Relaxed point defects in Sc5Si3 (P63/mcm)

Each is one defect in a periodic cell, named by the atoms that it adds and removes. Nearby atoms may have rearranged, and its site needn't be the most stable one. Unless it was free, the lattice is the bulk crystal's, which may come from another functional.

One interstitial Ga atom (GaSc40Si24), relaxed in r2SCAN with the lattice free:
65
Lattice="-3.944 6.8312 5.8987 0.0063 -0.0109 11.8142 11.8586 6.8175 23.6285" pbc="T T T"
Sc 0.976 1.659 4.508
Si 1.562 2.693 7.292
Sc 0.122 4.607 8.847
Sc 0.972 1.711 10.033
Si 2.412 4.128 10.361
Si -0.815 6.811 10.401
Sc -0.009 4.424 11.79
Sc -2.003 6.82 13.185
Si 5.51 4.111 13.284
Sc 2.999 5.149 13.266
Si 0.838 6.802 13.25
Si 1.554 2.641 13.363
Sc -0.005 9.088 14.737
Sc 0.042 4.554 14.754
Si -0.858 6.818 16.144
Sc 4.901 5.165 16.207
Sc 2.036 6.816 16.241
Si 2.388 4.118 16.257
Sc -0.095 4.574 17.718
Sc -0.026 9.068 17.703
Si 0.858 6.819 19.146
Si 5.511 4.108 19.238
Sc 3.007 5.151 19.164
Sc 5.86 6.798 19.164
Sc 2.992 8.471 19.17
Sc -1.954 6.78 19.474
Sc 0.002 9.076 20.669
Sc 9.863 6.83 21.847
Si 2.397 9.502 22.084
Sc 4.916 5.139 22.152
Sc 2.049 6.811 22.158
Si 7.05 6.791 22.175
Sc 4.901 8.458 22.158
Sc 8.004 9.036 23.604
Sc 0.081 9.123 23.61
Sc 3.883 11.318 23.61
Sc 5.872 6.794 25.08
Sc 3.008 8.444 25.115
Si 5.521 9.492 25.064
Si 8.767 6.791 25.177
Sc 10.867 8.51 25.422
Sc 7.866 9.056 26.568
Sc 3.963 11.365 26.551
Si 2.399 9.499 28.038
Si 6.355 10.968 27.959
Si 7.071 6.807 28.071
Sc 9.912 6.789 28.136
Sc 4.91 8.461 28.056
Si 10.302 9.49 28.073
Sc 7.917 9.185 29.532
Sc 3.991 11.373 29.517
Ga 7.908 13.635 29.517
Si 8.724 6.798 30.92
Sc 10.893 8.466 30.919
Si 5.497 9.482 30.96
Si 9.498 10.881 31.327
Sc 6.937 11.898 31.288
Sc 7.787 9.003 32.475
Sc 3.97 11.353 32.483
Si 10.269 9.546 33.623
Si 6.346 10.917 34.03
Sc 8.874 11.961 34.031
Sc 6.932 11.95 36.814
Si 9.466 10.938 36.877
Sc 8.9 11.917 39.528
